Relaxed structures: Fm-3m TaC(100) on Fm-3m Ca(100)

8 cells of TaC(100) on 5 of Ca(100), with [010] along [01-3]; the film is strained by −1.4% and −1.4% in the plane and +0.5% along its normal. The learned potential PET-MAD placed the film on the substrate, for up to three pairs of terminations. DFT then relaxed up to 6 Å on each side of the interface, with the rest of the substrate held and the rest of the film rigid, and the same atoms of each slab alone.

The interface (48 C, 25 Ca and 48 Ta atoms), relaxed in r2SCAN+rVV10:
121
Lattice="3.928 7.8559 0 -7.8559 3.928 0 0 0 38.4" pbc="T T F"
Ca -3.929 3.919 6.725
Ca -0.001 3.919 6.725
Ca -3.929 7.847 6.725
Ca -0.001 7.847 6.725
Ca -3.929 11.775 6.725
Ca -1.967 1.96 9.409
Ca -5.895 5.888 9.409
Ca -1.967 5.888 9.409
Ca 1.961 5.888 9.409
Ca -1.967 9.816 9.409
Ca 0 0 12.169
Ca -3.928 3.928 12.169
Ca 0 3.928 12.169
Ca -3.928 7.856 12.169
Ca 0 7.856 12.169
Ca -1.96 9.814 14.786
Ca -1.977 1.959 14.883
Ca 1.994 5.867 14.877
Ca -5.846 5.888 14.982
Ca -1.992 5.875 14.991
Ca -0.18 0.319 17.801
Ca -4.224 3.181 17.835
Ca 0.011 3.877 17.82
Ca 0.253 7.455 17.805
Ca -3.603 8.549 17.831
C -0.43 0.416 20.325
C -4.347 2.413 20.306
C -1.397 3.397 20.276
C 1.507 4.333 20.271
C -5.333 5.314 20.34
C 0.535 7.316 20.323
C -3.405 9.243 20.311
C -2.413 6.34 20.352
Ta -2.377 1.453 20.462
Ta 0.58 2.366 20.535
Ta -6.313 3.357 20.511
Ta -0.468 5.365 20.541
Ta 2.479 6.282 20.463
Ta -1.442 8.297 20.513
Ta -3.352 4.404 20.574
Ta -4.392 7.251 20.572
C -2.394 1.417 22.587
C 0.549 2.383 22.621
C -6.328 3.364 22.605
C -3.373 4.363 22.643
C -0.44 5.345 22.624
C 2.5 6.312 22.587
C -4.374 7.291 22.641
C -1.422 8.292 22.605
Ta -0.451 0.407 22.656
Ta -4.357 2.376 22.669
Ta -1.4 3.359 22.69
Ta 1.511 4.367 22.691
Ta -5.368 5.31 22.727
Ta -2.381 6.345 22.73
Ta 0.56 7.323 22.659
Ta -3.395 9.282 22.669
Ta -2.401 1.418 24.836
Ta -6.323 3.373 24.844
Ta 2.507 6.308 24.835
Ta -1.423 8.28 24.846
C -0.441 0.422 24.921
C -4.36 2.393 24.919
Ta 0.554 2.396 24.855
C -1.418 3.372 24.925
Ta -3.384 4.363 24.868
C 1.527 4.355 24.924
C -5.345 5.334 24.945
Ta -0.446 5.332 24.857
C -2.403 6.32 24.948
Ta -4.363 7.292 24.867
C 0.549 7.305 24.922
C -3.388 9.261 24.92
Ta -0.437 0.426 27.142
C -2.401 1.408 27.142
Ta -4.365 2.39 27.142
C 0.545 2.39 27.142
C -6.329 3.372 27.142
Ta -1.419 3.372 27.142
C -3.383 4.354 27.142
Ta 1.527 4.354 27.142
Ta -5.347 5.336 27.142
C -0.437 5.336 27.142
Ta -2.401 6.318 27.142
C 2.509 6.318 27.142
C -4.365 7.3 27.142
Ta 0.545 7.3 27.142
C -1.419 8.282 27.142
Ta -3.383 9.264 27.142
Ta -2.402 1.409 29.321
Ta 0.544 2.391 29.321
Ta -6.33 3.373 29.321
Ta -3.384 4.355 29.321
Ta -0.438 5.337 29.321
Ta 2.508 6.319 29.321
Ta -4.366 7.301 29.321
Ta -1.42 8.283 29.321
C -0.438 0.428 29.399
C -4.366 2.392 29.399
C -1.42 3.374 29.399
C 1.526 4.356 29.399
C -5.348 5.338 29.399
C -2.402 6.32 29.399
C 0.544 7.302 29.399
C -3.384 9.266 29.399
Ta -0.433 0.431 31.466
Ta -4.361 2.395 31.466
Ta -1.415 3.377 31.466
Ta 1.531 4.359 31.466
Ta -5.343 5.341 31.466
Ta -2.397 6.323 31.466
Ta 0.549 7.305 31.466
Ta -3.379 9.269 31.466
C -2.397 1.412 31.702
C 0.549 2.394 31.702
C -6.325 3.376 31.702
C -3.379 4.358 31.702
C -0.433 5.34 31.702
C 2.513 6.322 31.702
C -4.361 7.304 31.702
C -1.415 8.286 31.702

The strained slab of Fm-3m TaC(100) alone (48 C and 48 Ta atoms), relaxed in r2SCAN+rVV10:
96
Lattice="3.928 7.8559 0 -7.8559 3.928 0 0 0 25.6" pbc="T T F"
C -0.423 0.404 7.115
C -4.351 2.368 7.115
C -1.405 3.35 7.115
C 1.541 4.332 7.115
C -5.333 5.314 7.115
C -2.387 6.296 7.115
C 0.559 7.278 7.115
C -3.369 9.242 7.115
Ta -2.387 1.386 7.316
Ta 0.559 2.368 7.317
Ta -6.315 3.35 7.316
Ta -3.369 4.332 7.316
Ta -0.423 5.314 7.316
Ta 2.523 6.296 7.316
Ta -4.351 7.278 7.316
Ta -1.405 8.26 7.317
C -2.387 1.386 9.397
C 0.559 2.368 9.397
C -6.315 3.35 9.396
C -3.369 4.332 9.396
C -0.423 5.314 9.396
C 2.523 6.296 9.396
C -4.351 7.278 9.397
C -1.405 8.26 9.397
Ta -0.423 0.403 9.468
Ta -4.351 2.369 9.468
Ta -1.406 3.35 9.468
Ta 1.541 4.332 9.468
Ta -5.333 5.313 9.468
Ta -2.387 6.295 9.468
Ta 0.559 7.277 9.468
Ta -3.369 9.242 9.468
Ta -2.387 1.385 11.624
Ta 0.558 2.369 11.624
Ta -6.315 3.35 11.624
Ta -3.37 4.333 11.624
Ta -0.423 5.313 11.624
Ta 2.522 6.297 11.624
Ta -4.351 7.277 11.624
Ta -1.406 8.261 11.624
C -0.423 0.404 11.693
C -4.351 2.368 11.693
C -1.406 3.35 11.693
C 1.541 4.332 11.693
C -5.334 5.314 11.693
C -2.387 6.296 11.693
C 0.558 7.278 11.693
C -3.37 9.242 11.693
Ta -0.423 0.404 13.917
C -2.387 1.386 13.917
Ta -4.351 2.368 13.917
C 0.559 2.368 13.917
C -6.315 3.35 13.917
Ta -1.405 3.35 13.917
C -3.369 4.332 13.917
Ta 1.541 4.332 13.917
Ta -5.333 5.314 13.917
C -0.423 5.314 13.917
Ta -2.387 6.296 13.917
C 2.523 6.296 13.917
C -4.351 7.278 13.917
Ta 0.559 7.278 13.917
C -1.405 8.26 13.917
Ta -3.369 9.242 13.917
Ta -2.388 1.387 16.096
Ta 0.558 2.369 16.096
Ta -6.316 3.351 16.096
Ta -3.37 4.333 16.096
Ta -0.424 5.315 16.096
Ta 2.522 6.297 16.096
Ta -4.352 7.279 16.096
Ta -1.406 8.261 16.096
C -0.424 0.406 16.174
C -4.352 2.37 16.174
C -1.406 3.352 16.174
C 1.539 4.334 16.174
C -5.334 5.316 16.174
C -2.388 6.298 16.174
C 0.558 7.28 16.174
C -3.37 9.244 16.174
Ta -0.419 0.409 18.241
Ta -4.347 2.373 18.241
Ta -1.401 3.355 18.241
Ta 1.545 4.337 18.241
Ta -5.329 5.319 18.241
Ta -2.383 6.301 18.241
Ta 0.563 7.283 18.241
Ta -3.365 9.247 18.241
C -2.384 1.389 18.477
C 0.562 2.371 18.477
C -6.312 3.353 18.477
C -3.366 4.335 18.477
C -0.42 5.317 18.477
C 2.526 6.299 18.477
C -4.348 7.281 18.477
C -1.402 8.263 18.477
